Relaxed structures from a DFT study of Ta at the Σ7 (321)[-111] symmetric tilt grain boundary in bcc Mo

They can include metastable forms and reference structures, such as a clean host or a free molecule. Learned potentials proposed many of the starting structures, and made any amorphous part.

A periodic cell (Mo149Ta), relaxed in r2SCAN with the first 20 atoms held:
150
Lattice="7.2764 6.8065 0 -6.3669 6.8065 0 0 0 25.7458" pbc="T T T"
Mo -0.894 1.156 0.536
Mo -4.533 7.961 0.536
Mo -1.804 7.962 0.536
Mo 0.925 7.962 0.536
Mo 3.654 7.962 0.536
Mo -1.869 3.673 0.943
Mo 0.859 3.672 0.943
Mo 3.588 3.673 0.943
Mo -0.05 10.479 0.943
Mo 2.678 10.479 0.943
Mo 0.036 1.312 23.963
Mo -3.602 8.119 23.963
Mo -0.873 8.119 23.963
Mo 1.855 8.119 23.963
Mo 4.584 8.119 23.963
Mo -2.767 5.698 24.999
Mo -0.039 5.698 24.999
Mo 2.69 5.698 24.999
Mo 5.419 5.698 24.999
Mo 1.78 12.504 24.999
Mo -5.473 6.002 2.042
Mo -2.745 6.002 2.043
Mo -0.016 6.001 2.042
Mo 2.712 6.001 2.042
Mo 5.441 6.001 2.042
Mo -0.02 1.691 2.896
Mo -3.658 8.498 2.895
Mo -0.929 8.498 2.895
Mo 1.799 8.498 2.895
Mo 4.527 8.498 2.895
Mo -3.648 4.078 3.634
Mo -0.92 4.078 3.634
Mo 1.809 4.078 3.634
Mo -1.829 10.884 3.634
Mo 0.899 10.885 3.634
Mo -4.578 6.515 4.536
Mo -1.849 6.515 4.534
Mo 0.88 6.515 4.535
Mo 3.609 6.515 4.535
Mo 6.337 6.515 4.535
Mo -1.848 2.15 5.371
Mo 0.881 2.151 5.37
Mo -2.757 8.957 5.369
Mo -0.028 8.957 5.37
Mo 2.701 8.957 5.37
Mo -2.747 4.569 6.187
Mo -0.019 4.57 6.187
Mo 2.71 4.57 6.188
Mo -0.929 11.377 6.187
Mo 1.8 11.376 6.186
Mo -0.024 0.208 7.046
Mo -3.661 7.014 7.044
Mo -0.932 7.013 7.044
Mo 1.798 7.013 7.044
Mo 4.525 7.014 7.046
Mo -0.934 2.635 7.916
Mo 1.795 2.635 7.914
Mo -1.843 9.441 7.913
Mo 0.886 9.441 7.913
Mo 3.613 9.441 7.916
Mo -4.565 5.045 8.69
Mo -1.836 5.044 8.692
Mo 0.893 5.046 8.693
Mo 3.622 5.047 8.693
Mo -0.017 11.852 8.693
Mo -5.471 7.518 9.558
Mo -2.741 7.514 9.555
Mo -0.007 7.513 9.551
Mo 2.716 7.515 9.56
Mo 5.444 7.516 9.561
Mo -2.736 3.085 10.532
Mo -0.005 3.083 10.532
Mo 2.719 3.091 10.523
Mo -0.916 9.895 10.516
Mo 1.81 9.889 10.529
Mo -3.697 5.497 11.071
Mo -0.955 5.5 11.078
Mo 1.774 5.498 11.082
Mo 4.503 5.499 11.085
Mo 0.86 12.305 11.084
Mo -0.879 1.114 12.123
Mo -4.513 7.922 12.124
Mo -1.799 7.913 12.073
Mo 0.921 7.918 12.124
Mo 3.659 7.919 12.123
Mo -2.764 5.617 13.378
Mo -0.023 5.647 13.401
Mo 2.71 5.654 13.4
Mo 5.439 5.67 13.409
Mo 1.793 12.462 13.403
Mo -1.774 3.128 13.822
Mo 0.948 3.139 13.813
Mo 2.769 9.938 13.808
Mo -2.707 9.991 13.814
Mo 0.053 9.953 13.801
Mo -4.556 7.615 14.917
Ta -1.796 7.632 14.889
Mo 0.956 7.616 14.923
Mo 3.651 7.615 14.92
Mo 6.385 7.617 14.924
Mo -3.624 5.122 15.762
Mo -0.892 5.114 15.77
Mo 1.833 5.121 15.771
Mo 4.562 5.126 15.77
Mo 0.925 11.924 15.767
Mo 0.002 2.739 16.515
Mo 2.731 2.733 16.507
Mo 1.827 9.543 16.514
Mo 4.551 9.539 16.512
Mo -0.895 9.553 16.53
Mo -5.436 7.1 17.415
Mo -2.714 7.099 17.427
Mo 0.022 7.105 17.411
Mo 2.755 7.102 17.419
Mo 5.481 7.104 17.413
Mo -1.798 4.66 18.249
Mo 3.656 4.663 18.249
Mo 0.02 11.465 18.247
Mo 2.748 11.465 18.248
Mo 0.932 4.661 18.25
Mo -0.899 2.242 19.066
Mo 1.827 2.244 19.067
Mo -1.809 9.048 19.07
Mo 0.923 9.047 19.07
Mo 3.649 9.048 19.067
Mo -3.622 6.604 19.922
Mo -0.893 6.604 19.928
Mo 1.833 6.605 19.926
Mo 4.563 6.603 19.926
Mo 0.925 13.412 19.925
Mo -2.713 4.176 20.793
Mo 0.015 4.175 20.794
Mo 2.744 4.175 20.794
Mo -0.894 10.982 20.793
Mo 1.835 10.983 20.791
Mo 0.918 1.764 21.573
Mo -2.722 8.571 21.574
Mo 0.008 8.572 21.575
Mo 2.736 8.571 21.575
Mo 5.465 8.572 21.575
Mo -4.546 6.102 22.439
Mo -1.817 6.102 22.436
Mo 0.912 6.101 22.439
Mo 3.64 6.102 22.438
Mo 6.369 6.101 22.437
Mo -0.916 3.725 23.407
Mo 1.812 3.725 23.408
Mo -1.825 10.532 23.408
Mo 0.903 10.531 23.408
Mo 3.632 10.532 23.407

A periodic cell (Mo149Ta), relaxed in r2SCAN with the first 20 atoms held:
150
Lattice="7.2764 6.8065 0 -6.3669 6.8065 0 0 0 25.7458" pbc="T T T"
Mo -0.894 1.156 0.536
Mo -4.533 7.961 0.536
Mo -1.804 7.962 0.536
Mo 0.925 7.962 0.536
Mo 3.654 7.962 0.536
Mo -1.869 3.673 0.943
Mo 0.859 3.672 0.943
Mo 3.588 3.673 0.943
Mo -0.05 10.479 0.943
Mo 2.678 10.479 0.943
Mo 0.036 1.312 23.963
Mo -3.602 8.119 23.963
Mo -0.873 8.119 23.963
Mo 1.855 8.119 23.963
Mo 4.584 8.119 23.963
Mo -2.767 5.698 24.999
Mo -0.039 5.698 24.999
Mo 2.69 5.698 24.999
Mo 5.419 5.698 24.999
Mo 1.78 12.504 24.999
Mo -5.474 6.005 2.042
Mo -2.746 6.005 2.043
Mo -0.018 6.006 2.042
Mo 2.711 6.006 2.043
Mo 5.44 6.005 2.042
Mo -0.021 1.698 2.894
Mo -3.66 8.505 2.894
Mo -0.932 8.505 2.894
Mo 1.797 8.505 2.894
Mo 4.526 8.505 2.894
Mo -3.65 4.085 3.634
Mo -0.921 4.085 3.634
Mo 1.808 4.085 3.631
Mo -1.831 10.892 3.634
Mo 0.898 10.892 3.634
Mo -4.58 6.524 4.534
Mo -1.852 6.525 4.533
Mo 0.877 6.524 4.534
Mo 3.606 6.524 4.533
Mo 6.336 6.524 4.534
Mo -1.849 2.16 5.369
Mo 0.88 2.161 5.37
Mo -2.76 8.968 5.37
Mo -0.031 8.969 5.369
Mo 2.699 8.968 5.369
Mo -2.75 4.581 6.185
Mo -0.023 4.581 6.18
Mo 2.707 4.582 6.187
Mo -0.93 11.388 6.186
Mo 1.799 11.389 6.187
Mo -0.023 0.22 7.044
Mo -3.663 7.027 7.044
Mo -0.936 7.028 7.043
Mo 1.794 7.029 7.041
Mo 4.524 7.026 7.042
Mo -0.937 2.648 7.915
Mo 1.792 2.65 7.916
Mo -1.849 9.458 7.916
Mo 0.88 9.457 7.915
Mo 3.612 9.455 7.914
Mo -4.564 5.057 8.69
Mo -1.839 5.06 8.688
Mo 0.887 5.06 8.683
Mo 3.623 5.06 8.685
Mo -0.017 11.866 8.69
Mo 2.713 7.538 9.547
Mo -5.469 7.533 9.558
Mo -2.745 7.534 9.559
Mo -0.022 7.54 9.552
Mo 5.447 7.532 9.552
Mo -2.736 3.094 10.537
Mo -0.009 3.094 10.538
Mo 2.723 3.102 10.547
Mo -0.915 9.905 10.54
Mo 1.81 9.907 10.532
Mo 1.738 5.521 11.028
Mo -3.688 5.513 11.08
Mo -0.969 5.514 11.073
Mo 4.502 5.525 11.07
Mo 0.868 12.323 11.072
Mo -0.884 1.116 12.124
Mo -4.522 7.919 12.127
Mo -1.793 7.923 12.123
Mo 0.933 7.922 12.126
Mo 3.658 7.924 12.111
Mo -2.748 5.642 13.402
Mo -0.044 5.635 13.396
Ta 2.713 5.601 13.376
Mo 5.463 5.631 13.396
Mo 1.796 12.441 13.401
Mo -1.774 3.118 13.817
Mo 0.95 3.117 13.83
Mo 0.056 9.927 13.837
Mo 2.778 9.938 13.83
Mo -2.665 9.888 13.862
Mo -4.539 7.591 14.924
Mo -1.806 7.601 14.922
Mo 0.922 7.592 14.916
Mo 3.664 7.61 14.931
Mo 6.384 7.597 14.919
Mo -3.624 5.105 15.769
Mo -0.899 5.1 15.771
Mo 1.825 5.102 15.792
Mo 4.563 5.105 15.767
Mo 0.928 11.909 15.775
Mo 0.001 2.715 16.515
Mo 2.735 2.711 16.524
Mo -0.899 9.522 16.524
Mo 1.824 9.525 16.518
Mo 4.551 9.519 16.511
Mo -5.435 7.086 17.416
Mo -2.705 7.087 17.416
Mo 0.023 7.091 17.415
Mo 2.755 7.09 17.418
Mo 5.484 7.087 17.418
Mo 0.932 4.649 18.248
Mo 2.751 11.452 18.25
Mo -1.797 4.65 18.251
Mo 3.662 4.648 18.253
Mo 0.021 11.454 18.251
Mo -0.898 2.231 19.066
Mo 1.83 2.231 19.068
Mo -1.807 9.036 19.07
Mo 0.922 9.035 19.069
Mo 3.651 9.037 19.067
Mo -3.623 6.595 19.927
Mo -0.894 6.593 19.925
Mo 1.835 6.595 19.925
Mo 4.563 6.595 19.926
Mo 0.925 13.401 19.927
Mo -2.713 4.168 20.796
Mo 0.015 4.168 20.799
Mo 2.744 4.168 20.794
Mo -0.893 10.974 20.796
Mo 1.836 10.975 20.796
Mo 0.916 1.758 21.575
Mo -2.721 8.564 21.575
Mo 0.008 8.565 21.576
Mo 2.737 8.565 21.575
Mo 5.465 8.565 21.575
Mo -4.546 6.097 22.439
Mo -1.818 6.098 22.44
Mo 0.911 6.098 22.438
Mo 3.64 6.097 22.439
Mo 6.368 6.098 22.439
Mo -0.915 3.723 23.409
Mo 1.814 3.723 23.412
Mo -1.825 10.53 23.409
Mo 0.904 10.53 23.409
Mo 3.632 10.529 23.41

A slab (Mo149Ta), relaxed in r2SCAN with the first 20 atoms held:
150
Lattice="7.2764 6.8065 0 -6.3669 6.8065 0 0 0 37.22" pbc="T T F"
Mo 0.014 1.483 17.141
Mo -3.624 8.29 17.141
Mo -0.895 8.29 17.141
Mo 1.833 8.29 17.141
Mo 4.562 8.29 17.141
Mo -2.746 5.765 18.059
Mo -0.018 5.765 18.059
Mo 2.711 5.765 18.059
Mo 5.44 5.765 18.059
Mo 1.801 12.571 18.059
Mo -0.871 1.008 19.441
Mo -4.51 7.814 19.441
Mo -1.781 7.814 19.441
Mo 0.948 7.814 19.441
Mo 3.676 7.814 19.441
Mo -1.858 3.556 19.504
Mo 0.871 3.555 19.504
Mo 3.599 3.556 19.504
Mo -0.039 10.362 19.504
Mo 2.69 10.362 19.504
Mo -2.732 5.779 6.503
Mo -0.003 5.779 6.503
Mo 2.725 5.779 6.503
Mo 5.454 5.779 6.503
Mo 1.816 12.585 6.503
Mo -1.85 3.38 7.245
Mo 0.878 3.38 7.245
Mo 3.607 3.38 7.245
Mo -0.031 10.186 7.245
Mo 2.698 10.186 7.245
Mo -4.534 7.762 7.954
Mo -1.806 7.762 7.954
Mo 0.923 7.762 7.954
Mo 3.652 7.762 7.954
Mo 6.38 7.762 7.954
Mo -3.598 5.333 8.82
Mo -0.87 5.333 8.82
Mo 1.859 5.333 8.82
Mo 4.588 5.333 8.82
Mo 0.949 12.139 8.82
Mo -2.685 2.901 9.652
Mo 0.044 2.901 9.652
Mo 2.772 2.901 9.652
Mo -0.866 9.708 9.652
Mo 1.863 9.708 9.652
Mo -5.421 7.274 10.5
Mo -2.693 7.274 10.5
Mo 0.036 7.274 10.5
Mo 2.764 7.274 10.5
Mo 5.493 7.274 10.5
Mo -1.805 4.835 11.368
Mo 0.924 4.835 11.368
Mo 3.652 4.835 11.368
Mo 0.014 11.642 11.368
Mo 2.743 11.642 11.368
Mo -0.897 2.405 12.2
Mo 1.832 2.405 12.2
Mo -1.806 9.212 12.2
Mo 0.922 9.212 12.2
Mo 3.651 9.212 12.2
Mo -3.629 6.782 13.039
Mo -0.9 6.782 13.039
Mo 1.829 6.782 13.039
Mo 4.557 6.782 13.039
Mo 0.919 13.589 13.039
Mo -2.713 4.35 13.891
Mo 0.016 4.35 13.891
Mo 2.745 4.35 13.891
Mo -0.894 11.156 13.891
Mo 1.835 11.156 13.891
Mo 0.921 1.929 14.705
Mo -2.717 8.736 14.705
Mo 0.012 8.736 14.705
Mo 2.74 8.736 14.705
Mo 5.469 8.736 14.705
Mo -4.545 6.286 15.542
Mo -1.816 6.286 15.542
Mo 0.912 6.286 15.542
Mo 3.641 6.286 15.542
Mo 6.37 6.286 15.542
Mo -0.894 3.865 16.473
Mo 1.834 3.865 16.473
Mo -1.804 10.671 16.473
Mo 0.925 10.671 16.473
Mo 3.653 10.671 16.473
Mo -2.744 5.809 20.866
Mo -0.014 5.809 20.865
Mo 2.715 5.809 20.865
Mo 5.443 5.809 20.866
Mo 1.805 12.615 20.865
Mo 0.011 1.528 21.753
Mo -3.627 8.336 21.752
Mo -0.898 8.336 21.751
Mo 1.832 8.335 21.751
Mo 4.56 8.336 21.752
Mo -3.621 3.905 22.44
Mo -0.893 3.904 22.438
Mo 1.836 3.904 22.439
Mo -1.801 10.711 22.441
Mo 0.926 10.711 22.442
Mo -4.553 6.329 23.367
Mo -1.824 6.331 23.364
Mo 0.906 6.33 23.363
Mo 3.635 6.329 23.367
Mo 6.362 6.332 23.367
Mo -1.821 1.969 24.193
Mo 0.906 1.972 24.192
Mo -2.731 8.777 24.188
Mo 0.001 8.775 24.187
Mo 2.727 8.775 24.191
Mo -2.724 4.381 25.005
Mo 0.005 4.385 25.002
Mo 2.731 4.386 25.006
Mo -0.906 11.187 25.01
Mo 1.824 11.189 25.008
Mo 0.001 0.004 25.861
Mo -3.639 6.812 25.85
Mo -0.901 6.813 25.856
Mo 1.825 6.814 25.857
Mo 4.551 6.816 25.866
Mo -0.888 2.458 26.726
Mo 1.838 2.459 26.722
Mo -1.787 9.278 26.705
Mo 0.937 9.26 26.722
Mo 3.66 9.256 26.725
Mo -4.513 4.871 27.576
Mo -1.778 4.857 27.565
Mo 0.945 4.875 27.571
Mo 3.674 4.88 27.576
Mo 0.038 11.683 27.574
Mo -5.449 7.314 28.405
Ta -2.7 7.317 28.395
Mo 0.045 7.311 28.399
Mo 2.75 7.312 28.411
Mo 5.489 7.315 28.413
Mo -2.724 2.93 29.275
Mo 0.006 2.925 29.282
Mo 2.73 2.944 29.288
Mo -0.9 9.734 29.279
Mo 1.82 9.734 29.279
Mo -3.691 5.339 30
Mo -0.953 5.362 29.985
Mo 1.771 5.353 29.981
Mo 4.505 5.361 29.981
Mo 0.866 12.16 29.983
Mo -4.563 7.749 30.717
Mo 0.874 7.761 30.738
Mo 3.62 7.752 30.724
Mo 6.347 7.757 30.737
Mo -1.77 7.77 30.775

A slab (Mo149Ta), relaxed in r2SCAN with the first 20 atoms held:
150
Lattice="7.2764 6.8065 0 -6.3669 6.8065 0 0 0 37.22" pbc="T T F"
Mo 0.014 1.483 17.141
Mo -3.624 8.29 17.141
Mo -0.895 8.29 17.141
Mo 1.833 8.29 17.141
Mo 4.562 8.29 17.141
Mo -2.746 5.765 18.059
Mo -0.018 5.765 18.059
Mo 2.711 5.765 18.059
Mo 5.44 5.765 18.059
Mo 1.801 12.571 18.059
Mo -0.871 1.008 19.441
Mo -4.51 7.814 19.441
Mo -1.781 7.814 19.441
Mo 0.948 7.814 19.441
Mo 3.676 7.814 19.441
Mo -1.858 3.556 19.504
Mo 0.871 3.555 19.504
Mo 3.599 3.556 19.504
Mo -0.039 10.362 19.504
Mo 2.69 10.362 19.504
Mo -2.734 5.772 6.504
Mo -0.006 5.772 6.504
Mo 2.723 5.772 6.504
Mo 5.451 5.772 6.504
Mo 1.813 12.579 6.504
Mo -1.853 3.373 7.246
Mo 0.876 3.373 7.246
Mo 3.605 3.373 7.246
Mo -0.034 10.179 7.246
Mo 2.695 10.179 7.246
Mo -4.537 7.755 7.955
Mo -1.808 7.755 7.955
Mo 0.92 7.755 7.955
Mo 3.649 7.755 7.955
Mo 6.378 7.755 7.955
Mo -3.601 5.326 8.821
Mo -0.872 5.326 8.821
Mo 1.857 5.326 8.821
Mo 4.585 5.326 8.821
Mo 0.947 12.133 8.821
Mo -2.687 2.896 9.653
Mo 0.041 2.896 9.653
Mo 2.77 2.896 9.653
Mo -0.868 9.702 9.653
Mo 1.861 9.702 9.653
Mo -5.424 7.269 10.501
Mo -2.695 7.269 10.501
Mo 0.034 7.269 10.501
Mo 2.762 7.269 10.501
Mo 5.491 7.269 10.501
Mo -1.807 4.83 11.369
Mo 0.922 4.83 11.369
Mo 3.651 4.83 11.369
Mo 0.012 11.637 11.369
Mo 2.741 11.637 11.369
Mo -0.898 2.401 12.2
Mo 1.83 2.401 12.2
Mo -1.808 9.207 12.2
Mo 0.921 9.207 12.2
Mo 3.649 9.207 12.2
Mo -3.63 6.779 13.039
Mo -0.901 6.779 13.039
Mo 1.827 6.779 13.039
Mo 4.556 6.779 13.039
Mo 0.918 13.585 13.039
Mo -2.714 4.347 13.892
Mo 0.015 4.347 13.892
Mo 2.744 4.347 13.892
Mo -0.895 11.153 13.892
Mo 1.834 11.153 13.892
Mo 0.92 1.927 14.705
Mo -2.718 8.733 14.705
Mo 0.011 8.733 14.705
Mo 2.739 8.733 14.705
Mo 5.468 8.733 14.705
Mo -4.546 6.285 15.543
Mo -1.817 6.285 15.543
Mo 0.912 6.284 15.543
Mo 3.64 6.284 15.543
Mo 6.369 6.284 15.542
Mo -0.895 3.864 16.474
Mo 1.834 3.864 16.474
Mo -1.804 10.67 16.474
Mo 0.925 10.67 16.474
Mo 3.653 10.671 16.474
Mo -2.754 5.812 20.868
Mo -0.026 5.812 20.867
Mo 2.704 5.812 20.868
Mo 5.431 5.811 20.867
Mo 1.794 12.619 20.868
Mo -0.001 1.535 21.751
Mo -3.64 8.341 21.753
Mo -0.909 8.341 21.751
Mo 1.819 8.341 21.751
Mo 4.548 8.341 21.752
Mo -3.635 3.91 22.441
Mo -0.905 3.909 22.442
Mo 1.822 3.91 22.443
Mo -1.816 10.717 22.442
Mo 0.913 10.716 22.441
Mo -4.569 6.337 23.368
Mo -1.84 6.336 23.366
Mo 0.889 6.336 23.366
Mo 3.618 6.336 23.367
Mo 6.346 6.338 23.368
Mo -1.835 1.976 24.191
Mo 0.894 1.975 24.197
Mo -2.745 8.78 24.189
Mo -0.019 8.781 24.191
Mo 2.711 8.78 24.19
Mo -2.741 4.39 25.006
Mo -0.014 4.394 25.009
Mo 2.715 4.391 25.007
Mo -0.924 11.196 25.006
Mo 1.804 11.197 25.006
Mo -3.654 6.819 25.858
Mo -0.924 6.822 25.859
Mo 1.803 6.822 25.861
Mo 4.532 6.82 25.862
Mo 7.26 6.819 25.862
Mo -0.904 2.455 26.721
Mo 1.818 2.455 26.715
Mo -1.819 9.265 26.725
Mo 0.915 9.264 26.716
Mo 3.645 9.265 26.719
Mo -4.533 4.879 27.566
Mo -1.804 4.885 27.571
Mo 0.924 4.885 27.575
Mo 3.653 4.891 27.567
Mo 0.015 11.689 27.569
Mo -5.447 7.319 28.411
Mo -2.721 7.309 28.402
Mo 0.003 7.323 28.397
Mo 2.736 7.329 28.401
Mo 5.469 7.321 28.402
Mo -2.731 2.938 29.265
Mo -0.025 2.939 29.279
Ta 2.731 2.953 29.32
Mo -0.889 9.747 29.273
Mo 1.803 9.742 29.268
Mo -3.712 5.351 29.978
Mo -0.978 5.361 29.991
Mo 1.732 5.419 29.998
Mo 4.483 5.378 29.982
Mo 0.84 12.164 29.978
Mo -1.866 7.74 30.719
Mo 0.88 7.763 30.729
Mo 3.609 7.777 30.719
Mo 6.333 7.75 30.73
Mo -4.611 7.686 30.76

A slab (Mo149Ta), relaxed in r2SCAN with the first 20 atoms held:
150
Lattice="7.2764 6.8065 0 -6.3669 6.8065 0 0 0 37.22" pbc="T T F"
Mo 0.014 1.483 17.141
Mo -3.624 8.29 17.141
Mo -0.895 8.29 17.141
Mo 1.833 8.29 17.141
Mo 4.562 8.29 17.141
Mo -2.746 5.765 18.059
Mo -0.018 5.765 18.059
Mo 2.711 5.765 18.059
Mo 5.44 5.765 18.059
Mo 1.801 12.571 18.059
Mo -0.871 1.008 19.441
Mo -4.51 7.814 19.441
Mo -1.781 7.814 19.441
Mo 0.948 7.814 19.441
Mo 3.676 7.814 19.441
Mo -1.858 3.556 19.504
Mo 0.871 3.555 19.504
Mo 3.599 3.556 19.504
Mo -0.039 10.362 19.504
Mo 2.69 10.362 19.504
Mo -2.75 5.777 6.509
Mo -0.004 5.784 6.503
Mo 2.713 5.818 6.487
Mo 5.44 5.769 6.507
Mo 1.812 12.586 6.495
Ta -2.763 10.151 7.134
Mo -1.851 3.377 7.25
Mo 0.85 3.371 7.236
Mo 0.004 10.176 7.237
Mo 2.696 10.187 7.247
Mo -1.8 7.738 7.977
Mo -4.541 7.76 7.956
Mo 0.921 7.766 7.961
Mo 3.655 7.761 7.959
Mo 6.378 7.763 7.959
Mo -3.604 5.327 8.823
Mo -0.867 5.331 8.823
Mo 1.869 5.318 8.807
Mo 4.585 5.328 8.824
Mo 0.945 12.136 8.819
Mo -0.881 9.705 9.64
Mo -2.688 2.898 9.655
Mo 0.039 2.894 9.654
Mo 2.764 2.894 9.659
Mo 1.861 9.703 9.659
Mo -5.43 7.266 10.503
Mo -2.697 7.266 10.508
Mo 0.036 7.268 10.504
Mo 2.761 7.27 10.502
Mo 5.488 7.264 10.499
Mo -1.808 4.832 11.37
Mo 0.92 4.835 11.369
Mo 3.65 4.831 11.37
Mo 0.013 11.635 11.371
Mo 2.738 11.636 11.371
Mo -0.897 2.403 12.202
Mo 1.831 2.403 12.193
Mo -1.807 9.207 12.201
Mo 0.918 9.207 12.198
Mo 3.65 9.205 12.199
Mo -3.632 6.781 13.039
Mo -0.901 6.779 13.041
Mo 1.827 6.777 13.038
Mo 4.556 6.779 13.038
Mo 0.916 13.586 13.035
Mo -2.715 4.348 13.893
Mo 0.016 4.346 13.889
Mo 2.744 4.347 13.89
Mo -0.895 11.153 13.891
Mo 1.834 11.153 13.893
Mo 0.919 1.928 14.708
Mo -2.719 8.734 14.703
Mo 0.011 8.733 14.704
Mo 2.739 8.734 14.705
Mo 5.468 8.734 14.704
Mo -4.547 6.285 15.541
Mo -1.817 6.283 15.542
Mo 0.912 6.284 15.543
Mo 3.64 6.284 15.542
Mo 6.368 6.284 15.543
Mo -0.896 3.864 16.476
Mo 1.833 3.864 16.474
Mo -1.805 10.67 16.474
Mo 0.924 10.671 16.474
Mo 3.653 10.67 16.474
Mo -2.752 5.811 20.866
Mo -0.023 5.811 20.867
Mo 2.706 5.81 20.867
Mo 5.435 5.81 20.866
Mo 1.797 12.617 20.867
Mo 0.003 1.532 21.752
Mo -3.635 8.338 21.752
Mo -0.907 8.338 21.752
Mo 1.822 8.338 21.752
Mo 4.551 8.338 21.752
Mo -3.631 3.907 22.44
Mo -0.903 3.908 22.44
Mo 1.826 3.907 22.44
Mo -1.812 10.714 22.44
Mo 0.917 10.714 22.44
Mo -4.565 6.333 23.366
Mo -1.836 6.333 23.366
Mo 0.893 6.333 23.366
Mo 3.621 6.333 23.366
Mo 6.35 6.333 23.366
Mo -1.834 1.972 24.19
Mo 0.895 1.972 24.19
Mo -2.743 8.778 24.19
Mo -0.015 8.778 24.19
Mo 2.714 8.778 24.19
Mo -2.737 4.387 25.006
Mo -0.008 4.387 25.006
Mo 2.72 4.387 25.006
Mo -0.918 11.193 25.006
Mo 1.811 11.193 25.006
Mo -0.011 0.012 25.859
Mo -3.649 6.819 25.859
Mo -0.921 6.819 25.859
Mo 1.808 6.819 25.859
Mo 4.537 6.819 25.859
Mo -0.9 2.455 26.722
Mo 1.829 2.455 26.722
Mo -1.809 9.261 26.722
Mo 0.92 9.261 26.722
Mo 3.648 9.261 26.722
Mo -4.529 4.88 27.568
Mo -1.8 4.88 27.568
Mo 0.929 4.88 27.568
Mo 3.657 4.88 27.568
Mo 0.019 11.686 27.568
Mo -5.445 7.315 28.402
Mo -2.716 7.315 28.402
Mo 0.013 7.315 28.402
Mo 2.741 7.315 28.402
Mo 5.47 7.315 28.402
Mo -2.74 2.935 29.27
Mo -0.011 2.935 29.27
Mo 2.718 2.935 29.27
Mo -0.92 9.741 29.27
Mo 1.808 9.741 29.27
Mo -3.7 5.36 29.975
Mo -0.971 5.36 29.975
Mo 1.758 5.36 29.975
Mo 4.486 5.36 29.975
Mo 0.848 12.166 29.975
Mo -4.581 7.758 30.719
Mo -1.852 7.758 30.719
Mo 0.876 7.758 30.719
Mo 3.605 7.758 30.719
Mo 6.334 7.758 30.719
